Relaxed structures from a DFT study of interstitial H next to interstitial N in SiC (P63mc)

They can include metastable forms and reference structures, such as a clean host or a free molecule. Learned potentials proposed many of the starting structures, and made any amorphous part.

A periodic cell (C200HNSi200, charge +1, net moment 1 μB), relaxed in HSE06:
402
Lattice="15.3642 0 0 -7.6821 13.3058 0 0 0 20.1129" pbc="T T T"
Si 1.545 2.665 0.001
Si 0.007 5.327 0
Si -1.528 7.989 0.001
Si 7.687 7.987 -0.001
Si -6.138 10.649 0.002
Si 6.151 10.647 -0.001
C 6.26 0.066 1.749
C 0.009 0.006 1.884
C 3.106 0.005 1.877
C 9.256 0.016 1.863
C 12.307 0.007 1.879
C -1.527 2.666 1.885
C 1.548 2.658 1.893
C 4.619 2.664 1.885
C 7.714 2.685 1.863
C 10.772 2.671 1.878
C -3.064 5.328 1.885
C 0.006 5.326 1.888
C 3.077 5.323 1.886
C 6.151 5.325 1.883
C 9.232 5.333 1.879
C -4.6 7.989 1.884
C -1.533 7.995 1.893
C 1.539 7.987 1.886
C 4.611 7.985 1.885
C 7.686 7.986 1.888
C -6.137 10.65 1.901
C 3.078 10.648 1.883
C 6.15 10.647 1.888
C -3.052 10.671 1.878
C 0.007 10.652 1.885
Si -2.934 12.499 2.261
Si 0.004 1.777 2.516
Si 3.085 1.771 2.519
Si 6.185 1.809 2.469
Si 9.24 1.787 2.5
Si 12.302 1.779 2.511
Si -1.531 4.438 2.514
Si 1.541 4.436 2.515
Si 4.614 4.439 2.512
Si 10.764 4.442 2.511
Si 7.697 4.451 2.504
Si -3.068 7.098 2.516
Si 0.003 7.1 2.515
Si 3.074 7.097 2.514
Si 6.146 7.098 2.513
Si 9.222 7.099 2.513
Si -4.604 9.751 2.517
Si -1.533 9.77 2.519
Si 1.542 9.76 2.512
Si 4.61 9.757 2.513
Si 7.68 9.756 2.518
Si -6.149 12.427 2.517
Si 0.05 12.436 2.469
Si 3.093 12.424 2.504
Si 6.149 12.421 2.513
H -4.277 11.724 3.679
N -2.584 12.701 3.981
C 3.067 1.739 4.426
C -0.01 1.772 4.412
C 6.188 1.832 4.376
C 9.232 1.782 4.397
C 12.293 1.775 4.405
C -1.538 4.435 4.408
C 1.534 4.431 4.409
C 4.602 4.423 4.404
C 7.686 4.447 4.398
C 10.756 4.436 4.405
C -3.08 7.089 4.412
C -0.005 7.096 4.409
C 3.064 7.092 4.406
C 6.131 7.087 4.405
C 9.193 7.068 4.407
C -4.681 9.658 4.426
C 4.593 9.75 4.405
C 7.65 9.739 4.41
C -1.57 9.77 4.426
C 1.522 9.757 4.404
C -6.268 12.406 4.426
C 0.072 12.427 4.376
C 3.085 12.416 4.398
C 6.108 12.411 4.407
C -3.656 12.082 4.502
Si 9.264 0.009 5.021
Si 12.28 0.002 5.03
Si 15.285 0.004 5.045
Si 6.336 0.11 4.995
Si 1.521 2.664 5.038
Si 4.613 2.652 5.028
Si 7.713 2.697 5.021
Si 10.763 2.666 5.027
Si 13.821 2.665 5.033
Si -0.004 5.32 5.031
Si 3.069 5.319 5.029
Si 6.139 5.316 5.026
Si 9.214 5.312 5.03
Si 12.291 5.315 5.033
Si 10.718 7.913 5.045
Si -1.542 7.969 5.038
Si 1.531 7.982 5.029
Si 4.599 7.977 5.028
Si 7.664 7.966 5.031
Si 3.064 10.643 5.026
Si 6.121 10.638 5.031
Si 9.164 10.613 5.05
Si -0.006 10.653 5.028
Si 2.826 0.038 5.172
Si -3.164 10.412 5.172
C 15.337 0 6.931
C 1.524 2.658 6.924
C 4.603 2.654 6.909
C 7.677 2.657 6.906
C 10.75 2.658 6.914
C 13.82 2.659 6.919
C -0.005 5.319 6.916
C 3.066 5.317 6.914
C 6.138 5.315 6.911
C 9.21 5.311 6.916
C 12.286 5.316 6.919
C -1.546 7.974 6.924
C 1.529 7.981 6.914
C 4.6 7.978 6.914
C 7.671 7.974 6.917
C 10.742 7.96 6.931
C -0.01 10.643 6.909
C 3.063 10.642 6.911
C 6.132 10.64 6.917
C 9.199 10.633 6.929
C -1.57 13.286 6.855
C 1.53 13.303 6.906
C 4.595 13.304 6.916
C 3.02 0.004 6.994
C -3.097 10.597 6.994
Si 4.59 0.888 7.539
Si 7.675 0.883 7.531
Si 10.747 0.887 7.547
Si 3.064 3.546 7.547
Si 6.14 3.545 7.542
Si 9.214 3.541 7.547
Si 12.285 3.544 7.549
Si 1.531 6.206 7.546
Si 4.602 6.205 7.544
Si 7.674 6.2 7.546
Si -0.007 8.864 7.547
Si 3.065 8.867 7.544
Si 6.135 8.864 7.547
Si -1.545 11.515 7.539
Si 1.53 11.529 7.542
Si 4.597 11.529 7.546
Si 1.488 0.901 7.596
Si 13.806 0.888 7.557
Si -0.011 3.55 7.551
Si -1.541 6.199 7.551
Si 10.745 6.19 7.557
Si -3.085 8.822 7.596
Si 9.204 8.854 7.557
Si -4.641 11.513 7.583
Si 7.66 11.528 7.557
C 4.602 0.88 9.428
C 7.668 0.879 9.42
C 10.745 0.884 9.435
C 13.815 0.886 9.444
C -0.008 3.547 9.441
C 3.066 3.543 9.436
C 6.139 3.544 9.431
C 9.211 3.541 9.435
C 12.285 3.545 9.439
C -1.541 6.204 9.441
C 1.531 6.206 9.436
C 4.604 6.206 9.434
C 7.676 6.204 9.436
C 10.748 6.199 9.444
C -0.008 8.867 9.436
C 3.067 8.868 9.434
C 6.139 8.867 9.437
C 9.211 8.863 9.445
C -1.546 11.53 9.428
C 1.529 11.528 9.431
C 4.601 11.529 9.436
C 7.672 11.529 9.445
C 1.515 0.89 9.467
C -3.081 8.851 9.467
C -4.623 11.524 9.457
Si 1.527 2.666 10.071
Si 4.603 2.658 10.055
Si 7.674 2.656 10.052
Si 10.749 2.658 10.059
Si 13.82 2.66 10.064
Si -0.004 5.32 10.063
Si 3.068 5.32 10.058
Si 6.139 5.319 10.056
Si 9.211 5.315 10.061
Si 12.287 5.317 10.064
Si -1.537 7.973 10.071
Si 1.532 7.981 10.058
Si 4.603 7.98 10.058
Si 7.673 7.977 10.062
Si 10.743 7.97 10.074
Si -3.08 10.636 10.066
Si -0.006 10.642 10.055
Si 3.066 10.641 10.056
Si 6.136 10.64 10.062
Si 9.204 10.637 10.071
Si -4.62 13.304 10.066
Si -1.546 13.3 10.056
Si 1.528 13.301 10.052
Si 4.599 13.303 10.061
Si 7.664 13.302 10.074
C 3.069 -0.001 11.946
C 9.213 -0.001 11.936
C 4.605 2.659 11.939
C 7.678 2.658 11.936
C 10.753 2.66 11.942
C 13.825 2.661 11.947
C -0.002 5.321 11.947
C 3.07 5.321 11.943
C 6.142 5.32 11.94
C 9.215 5.32 11.944
C 12.29 5.32 11.947
C 1.533 7.981 11.943
C 4.605 7.981 11.942
C 7.677 7.98 11.945
C -3.075 10.642 11.946
C -0.004 10.643 11.939
C 3.069 10.642 11.94
C 6.141 10.642 11.945
C -1.541 13.304 11.938
C 4.605 13.304 11.944
C 1.533 2.663 11.951
C -1.537 7.98 11.951
C 10.749 7.979 11.953
C 9.212 10.641 11.951
C 7.675 13.303 11.953
Si -0.004 1.774 12.577
Si 3.07 1.774 12.574
Si 6.143 1.773 12.567
Si 9.216 1.773 12.566
Si 12.289 1.773 12.573
Si -1.538 4.435 12.576
Si 1.534 4.436 12.577
Si 4.606 4.434 12.569
Si 7.679 4.434 12.567
Si 10.753 4.434 12.573
Si -3.075 7.094 12.577
Si 0 7.094 12.577
Si 3.071 7.095 12.572
Si 6.142 7.094 12.572
Si 9.213 7.093 12.577
Si -4.613 9.755 12.576
Si -1.538 9.755 12.574
Si 1.534 9.756 12.569
Si 4.605 9.755 12.572
Si 7.676 9.754 12.577
Si -6.15 12.417 12.576
Si -3.076 12.417 12.572
Si -0.003 12.417 12.567
Si 3.07 12.417 12.567
Si 6.14 12.416 12.577
C 0.001 1.775 14.467
C 3.074 1.775 14.463
C 6.147 1.776 14.456
C 9.221 1.775 14.456
C 12.294 1.774 14.463
C -1.535 4.436 14.466
C 1.537 4.437 14.467
C 4.61 4.437 14.46
C 7.683 4.439 14.456
C 10.756 4.437 14.463
C -3.072 7.097 14.467
C 0.002 7.097 14.467
C 3.074 7.097 14.463
C 6.146 7.097 14.463
C 9.218 7.098 14.466
C -4.609 9.758 14.465
C -1.535 9.758 14.463
C 1.538 9.757 14.46
C 4.61 9.757 14.463
C 7.682 9.757 14.466
C -6.145 12.419 14.465
C -3.071 12.42 14.461
C 0.002 12.419 14.456
C 3.076 12.418 14.456
C 6.147 12.418 14.466
Si 0.001 0 15.085
Si 3.074 0.001 15.081
Si 6.149 0.002 15.074
Si 9.225 0 15.072
Si 12.294 0 15.081
Si -1.535 2.662 15.085
Si 1.538 2.663 15.085
Si 4.611 2.664 15.078
Si 7.685 2.667 15.072
Si 10.758 2.663 15.079
Si -3.071 5.324 15.085
Si 0.002 5.323 15.088
Si 3.075 5.324 15.084
Si 6.147 5.324 15.081
Si 9.22 5.324 15.081
Si -4.609 7.985 15.085
Si -1.534 7.984 15.085
Si 1.539 7.984 15.084
Si 4.61 7.984 15.084
Si 7.682 7.984 15.086
Si -6.146 10.645 15.085
Si -3.071 10.645 15.081
Si 0.004 10.645 15.078
Si 3.075 10.645 15.081
Si 6.146 10.644 15.086
C 0.006 0.001 16.972
C 3.078 0.003 16.966
C 6.157 0.006 16.959
C 9.233 0.001 16.953
C 12.3 0.002 16.967
C -1.53 2.664 16.971
C 1.542 2.664 16.971
C 4.615 2.668 16.963
C 7.69 2.674 16.953
C 10.763 2.666 16.964
C -3.067 5.326 16.971
C 0.004 5.325 16.974
C 3.077 5.325 16.971
C 6.15 5.327 16.968
C 9.224 5.329 16.967
C -4.605 7.988 16.972
C -1.531 7.987 16.971
C 1.541 7.986 16.971
C 4.613 7.986 16.971
C 7.686 7.987 16.973
C -6.142 10.647 16.971
C -3.068 10.648 16.966
C 0.008 10.646 16.963
C 3.079 10.647 16.968
C 6.151 10.646 16.973
Si 1.541 0.891 17.594
Si 4.616 0.894 17.58
Si 7.706 0.901 17.562
Si 10.767 0.892 17.588
Si 13.835 0.89 17.596
Si 0.006 3.551 17.6
Si 3.078 3.552 17.596
Si 6.153 3.553 17.59
Si 9.229 3.556 17.588
Si 12.299 3.553 17.596
Si -1.531 6.213 17.6
Si 1.541 6.212 17.599
Si 4.614 6.212 17.597
Si 7.687 6.213 17.597
Si 10.761 6.214 17.596
Si -3.067 8.873 17.594
Si 0.006 8.874 17.596
Si 3.078 8.873 17.597
Si 6.149 8.873 17.6
Si 9.222 8.874 17.6
Si -4.605 11.534 17.592
Si -1.527 11.534 17.58
Si 1.544 11.536 17.59
Si 4.615 11.534 17.597
Si 7.687 11.533 17.6
C 7.729 0.914 19.436
C 1.544 0.892 19.489
C 4.625 0.895 19.47
C 10.776 0.896 19.478
C 13.84 0.892 19.488
C 0.01 3.552 19.494
C 3.081 3.551 19.49
C 6.156 3.553 19.485
C 9.237 3.562 19.478
C 12.304 3.556 19.488
C -1.528 6.216 19.494
C 1.543 6.213 19.492
C 4.615 6.212 19.49
C 7.689 6.214 19.49
C 10.765 6.217 19.488
C -3.065 8.875 19.489
C 0.006 8.876 19.49
C 3.078 8.874 19.49
C 6.151 8.874 19.493
C 9.225 8.876 19.495
C -4.602 11.536 19.487
C -1.522 11.541 19.47
C 1.545 11.539 19.485
C 4.617 11.536 19.49
C 7.69 11.534 19.495
Si 6.204 0.034 20.015
Si 0.007 0.004 20.109
Si 3.082 0.01 20.086
Si 9.244 0.013 20.088
Si 12.305 0.005 20.105
Si -1.527 2.666 20.11
Si 4.619 2.667 20.102
Si 7.706 2.677 20.088
Si 10.769 2.67 20.102
Si -3.064 5.328 20.11
Si 3.079 5.326 20.11
Si 6.153 5.327 20.108
Si 9.23 5.331 20.105
Si -4.602 7.988 20.109
Si 1.543 7.987 20.11
Si 4.614 7.986 20.111
Si -3.06 10.648 20.086
Si 3.08 10.649 20.108
Si 0.009 10.65 20.102

A periodic cell (C200HNSi200), relaxed in HSE06:
402
Lattice="15.3642 0 0 -7.6821 13.3058 0 0 0 20.1129" pbc="T T T"
Si 0.008 0.004 0
Si -1.526 2.666 -0.001
Si 1.547 2.662 0.005
Si -3.064 5.329 -0.001
Si 0.008 5.327 0.002
Si 3.079 5.324 0
Si -4.602 7.989 0
Si -1.53 7.992 0.005
Si 1.541 7.988 0
Si 4.613 7.986 0
Si 7.687 7.986 0.002
Si -6.138 10.649 0.008
Si 6.151 10.648 0.002
C 6.269 0.071 1.744
C 0.008 0.004 1.884
C 9.258 0.017 1.864
C 12.308 0.008 1.879
C -1.525 2.666 1.886
C 1.551 2.656 1.895
C 4.621 2.66 1.887
C 7.717 2.687 1.864
C 10.774 2.673 1.878
C -3.063 5.33 1.886
C 0.007 5.326 1.889
C 3.078 5.322 1.887
C 6.152 5.324 1.884
C 9.233 5.333 1.879
C -4.602 7.988 1.884
C -1.534 7.999 1.895
C 1.539 7.988 1.887
C 4.61 7.984 1.886
C 7.684 7.984 1.889
C -6.141 10.647 1.902
C 3.077 10.649 1.884
C 6.147 10.646 1.889
C -3.061 10.672 1.877
C 0.005 10.655 1.887
C -4.58 13.303 1.877
Si -2.921 12.507 2.32
Si 0.007 1.775 2.518
Si 3.092 1.756 2.526
Si 6.187 1.803 2.48
Si 9.242 1.788 2.503
Si 12.303 1.78 2.512
Si -1.53 4.439 2.515
Si 1.542 4.432 2.517
Si 4.615 4.434 2.514
Si 7.699 4.449 2.506
Si 10.766 4.443 2.512
Si -3.069 7.102 2.518
Si 0 7.103 2.517
Si 3.073 7.097 2.515
Si 6.145 7.096 2.514
Si 9.223 7.098 2.516
Si -4.604 9.755 2.526
Si -1.543 9.783 2.526
Si 1.537 9.763 2.514
Si 4.608 9.758 2.514
Si 7.679 9.756 2.521
Si -6.146 12.425 2.526
Si 0.045 12.441 2.48
Si 3.093 12.427 2.506
Si 6.149 12.422 2.516
H -4.27 11.728 3.703
N -2.546 12.723 3.953
C 3.07 1.734 4.427
C -0.01 1.771 4.413
C 9.243 1.788 4.399
C 12.297 1.777 4.406
C 6.215 1.853 4.381
C -1.536 4.436 4.409
C 1.534 4.428 4.41
C 4.602 4.421 4.405
C 10.76 4.439 4.406
C 7.692 4.454 4.399
C -3.08 7.09 4.413
C -0.007 7.098 4.41
C 3.063 7.091 4.407
C 6.129 7.085 4.406
C 9.19 7.062 4.408
C -4.697 9.639 4.427
C 4.591 9.749 4.406
C 7.644 9.736 4.411
C -1.573 9.776 4.427
C 1.52 9.759 4.405
C -6.293 12.402 4.427
C 0.103 12.439 4.381
C 3.094 12.418 4.399
C 6.101 12.411 4.408
C -3.652 12.084 4.532
Si 6.321 0.101 4.949
Si 9.274 0.013 5.021
Si 12.281 0.002 5.03
Si 4.623 2.64 5.021
Si -1.538 2.665 5.032
Si 1.53 2.656 5.035
Si 7.721 2.703 5.021
Si 10.768 2.669 5.026
Si -3.07 5.319 5.032
Si -0.002 5.321 5.03
Si 3.07 5.315 5.028
Si 6.14 5.313 5.024
Si 9.215 5.313 5.03
Si 10.712 7.913 5.043
Si -1.545 7.981 5.035
Si 1.529 7.985 5.028
Si 4.597 7.977 5.027
Si 7.663 7.964 5.03
Si 3.062 10.645 5.024
Si 6.119 10.638 5.03
Si 9.164 10.613 5.043
Si -0.012 10.667 5.021
Si 7.6 13.304 5.043
Si 2.845 0.004 5.15
Si -3.183 10.445 5.15
C -1.57 13.287 6.839
C 9.216 0.001 6.909
C 12.278 0 6.918
C 15.334 0.001 6.933
C 1.524 2.658 6.924
C 4.605 2.652 6.907
C 7.682 2.659 6.909
C 10.753 2.66 6.915
C 13.821 2.66 6.92
C -0.005 5.32 6.916
C 3.067 5.317 6.914
C 6.139 5.314 6.911
C 9.212 5.311 6.918
C 12.287 5.317 6.92
C -1.546 7.975 6.924
C 1.528 7.981 6.914
C 4.6 7.978 6.914
C 7.67 7.973 6.917
C 10.741 7.957 6.933
C -0.01 10.645 6.907
C 3.062 10.643 6.911
C 6.13 10.64 6.917
C 9.197 10.632 6.928
C 3.012 0.005 6.994
C -3.099 10.589 6.994
Si 4.588 0.88 7.526
Si 7.668 0.879 7.519
Si 10.747 0.888 7.547
Si -0.008 3.549 7.549
Si 3.066 3.542 7.542
Si 6.141 3.541 7.537
Si 9.215 3.541 7.547
Si 12.287 3.546 7.548
Si -1.54 6.202 7.549
Si 1.531 6.207 7.543
Si 4.603 6.204 7.542
Si 7.675 6.199 7.544
Si -0.009 8.868 7.542
Si 3.065 8.868 7.542
Si 6.135 8.865 7.544
Si -1.553 11.517 7.526
Si 1.528 11.531 7.537
Si 4.597 11.53 7.544
Si 1.492 0.897 7.591
Si 13.807 0.888 7.557
Si 10.745 6.191 7.557
Si -3.086 8.828 7.591
Si 9.206 8.855 7.553
Si -4.638 11.515 7.574
Si 7.662 11.529 7.553
C 4.602 0.879 9.423
C 7.667 0.878 9.415
C 10.746 0.886 9.437
C 13.814 0.887 9.446
C -0.007 3.548 9.441
C 3.066 3.543 9.435
C 6.139 3.543 9.429
C 9.213 3.542 9.437
C 12.286 3.545 9.44
C -1.541 6.204 9.441
C 1.531 6.207 9.435
C 4.604 6.205 9.434
C 7.676 6.203 9.436
C 10.748 6.198 9.446
C -0.008 8.868 9.435
C 3.066 8.868 9.434
C 6.139 8.867 9.436
C 9.211 8.863 9.444
C -1.548 11.53 9.423
C 1.529 11.529 9.429
C 4.601 11.53 9.436
C 7.671 11.529 9.444
C 1.513 0.891 9.467
C -3.082 8.849 9.467
C -4.625 11.523 9.456
Si 7.674 2.654 10.048
Si -1.547 13.3 10.05
Si 1.526 13.302 10.048
Si 1.527 2.664 10.069
Si 4.604 2.655 10.05
Si 10.75 2.658 10.059
Si 13.821 2.66 10.063
Si -0.004 5.32 10.061
Si 3.068 5.319 10.056
Si 6.139 5.317 10.054
Si 9.211 5.315 10.06
Si 12.287 5.317 10.063
Si -1.538 7.974 10.069
Si 1.531 7.981 10.056
Si 4.603 7.98 10.056
Si 7.674 7.977 10.06
Si 10.744 7.97 10.072
Si -3.081 10.636 10.06
Si -0.009 10.643 10.05
Si 3.065 10.642 10.054
Si 6.136 10.641 10.06
Si 9.205 10.637 10.068
Si -4.621 13.303 10.059
Si 4.599 13.304 10.06
Si 7.665 13.303 10.072
C 3.069 -0.001 11.944
C 9.213 -0.001 11.934
C 4.605 2.658 11.937
C 7.678 2.657 11.934
C 10.753 2.66 11.943
C 13.826 2.661 11.947
C -0.002 5.322 11.946
C 3.069 5.321 11.942
C 6.141 5.32 11.939
C 9.215 5.32 11.944
C 12.29 5.321 11.947
C 1.533 7.982 11.942
C 4.605 7.981 11.942
C 7.677 7.98 11.945
C -3.076 10.642 11.944
C -0.005 10.643 11.937
C 3.068 10.643 11.939
C 6.14 10.642 11.945
C -1.541 13.303 11.936
C 4.605 13.304 11.944
C 1.533 2.663 11.951
C -1.536 7.98 11.951
C 10.749 7.978 11.953
C 9.212 10.641 11.95
C 7.674 13.303 11.953
Si -0.003 1.773 12.577
Si 3.07 1.774 12.572
Si 6.142 1.772 12.565
Si 9.216 1.773 12.565
Si 12.289 1.773 12.573
Si -1.537 4.435 12.576
Si 1.535 4.436 12.576
Si 4.606 4.433 12.568
Si 7.678 4.433 12.566
Si 10.753 4.434 12.573
Si -3.075 7.094 12.577
Si 0 7.095 12.576
Si 3.07 7.095 12.571
Si 6.141 7.094 12.571
Si 9.213 7.094 12.576
Si -4.613 9.755 12.574
Si -1.538 9.756 12.572
Si 1.533 9.756 12.568
Si 4.605 9.755 12.571
Si 7.676 9.754 12.576
Si -6.15 12.417 12.574
Si -3.076 12.417 12.569
Si -0.004 12.417 12.564
Si 3.069 12.417 12.566
Si 6.14 12.415 12.576
C 0.001 1.775 14.467
C 3.074 1.775 14.462
C 6.147 1.776 14.455
C 9.221 1.775 14.455
C 12.294 1.775 14.463
C -1.535 4.437 14.466
C 1.537 4.437 14.467
C 4.61 4.437 14.459
C 7.683 4.439 14.456
C 10.756 4.437 14.463
C -3.072 7.098 14.467
C 0.002 7.097 14.467
C 3.073 7.097 14.463
C 6.145 7.097 14.463
C 9.218 7.098 14.466
C -4.609 9.758 14.464
C -1.535 9.758 14.462
C 1.538 9.757 14.459
C 4.61 9.757 14.463
C 7.681 9.757 14.466
C -6.145 12.419 14.464
C -3.072 12.42 14.459
C 0.002 12.419 14.455
C 3.076 12.418 14.456
C 6.146 12.417 14.466
Si 0.001 0 15.086
Si 3.074 0.001 15.081
Si 6.149 0.002 15.075
Si 9.224 0 15.072
Si 12.294 0 15.082
Si -1.534 2.662 15.086
Si 1.539 2.662 15.085
Si 4.611 2.664 15.079
Si 7.684 2.666 15.072
Si 10.757 2.663 15.08
Si -3.071 5.324 15.086
Si 0.002 5.324 15.088
Si 3.075 5.323 15.085
Si 6.147 5.323 15.081
Si 9.219 5.325 15.082
Si -4.609 7.985 15.086
Si -1.534 7.985 15.085
Si 1.538 7.985 15.085
Si 4.61 7.984 15.085
Si 7.682 7.984 15.087
Si -6.146 10.645 15.085
Si -3.072 10.646 15.081
Si 0.003 10.646 15.079
Si 3.074 10.645 15.081
Si 6.146 10.644 15.087
C 0.006 0.001 16.971
C 3.078 0.002 16.965
C 6.156 0.006 16.959
C 9.233 0.001 16.952
C 12.3 0.002 16.966
C -1.53 2.664 16.971
C 1.542 2.664 16.971
C 4.615 2.667 16.963
C 7.69 2.674 16.952
C 10.763 2.666 16.963
C -3.067 5.327 16.971
C 0.005 5.325 16.974
C 3.077 5.325 16.971
C 6.15 5.326 16.968
C 9.224 5.329 16.966
C -4.606 7.988 16.971
C -1.531 7.987 16.971
C 1.541 7.986 16.971
C 4.613 7.986 16.971
C 7.686 7.987 16.973
C -6.142 10.647 16.971
C -3.069 10.648 16.965
C 0.007 10.647 16.963
C 3.078 10.647 16.968
C 6.15 10.646 16.973
Si 1.542 0.89 17.597
Si 4.615 0.893 17.584
Si 7.705 0.901 17.564
Si 10.766 0.892 17.589
Si 13.835 0.89 17.598
Si 0.007 3.551 17.602
Si 3.079 3.551 17.599
Si 6.152 3.552 17.592
Si 9.228 3.556 17.589
Si 12.299 3.553 17.597
Si -1.531 6.214 17.602
Si 1.542 6.212 17.601
Si 4.614 6.212 17.599
Si 7.687 6.213 17.598
Si 10.761 6.214 17.598
Si -3.068 8.874 17.597
Si 0.005 8.875 17.599
Si 3.077 8.874 17.599
Si 6.149 8.873 17.601
Si 9.222 8.874 17.602
Si -4.605 11.534 17.596
Si -1.528 11.534 17.584
Si 1.543 11.536 17.592
Si 4.614 11.534 17.598
Si 7.687 11.533 17.602
C 7.73 0.915 19.434
C 1.545 0.891 19.488
C 4.623 0.893 19.471
C 10.776 0.897 19.478
C 13.84 0.892 19.488
C 0.011 3.552 19.495
C 3.082 3.55 19.491
C 6.156 3.552 19.485
C 9.238 3.562 19.478
C 12.305 3.556 19.488
C -1.528 6.217 19.495
C 1.543 6.214 19.493
C 4.615 6.212 19.491
C 7.689 6.213 19.49
C 10.765 6.217 19.488
C -3.065 8.876 19.488
C 0.006 8.877 19.491
C 3.078 8.875 19.491
C 6.15 8.873 19.493
C 9.224 8.876 19.495
C -4.604 11.535 19.487
C -1.524 11.541 19.471
C 1.545 11.54 19.485
C 4.616 11.536 19.49
C 7.689 11.534 19.495
Si 6.204 0.034 20.024
Si 3.082 0.006 20.1
Si 9.242 0.014 20.092
Si 12.305 0.007 20.107
Si 4.62 2.662 20.108
Si 7.706 2.675 20.092
Si 10.77 2.67 20.104
Si 6.153 5.325 20.11
Si 9.231 5.331 20.107
Si 3.079 10.65 20.11
Si -3.063 10.65 20.1
Si 0.006 10.653 20.108
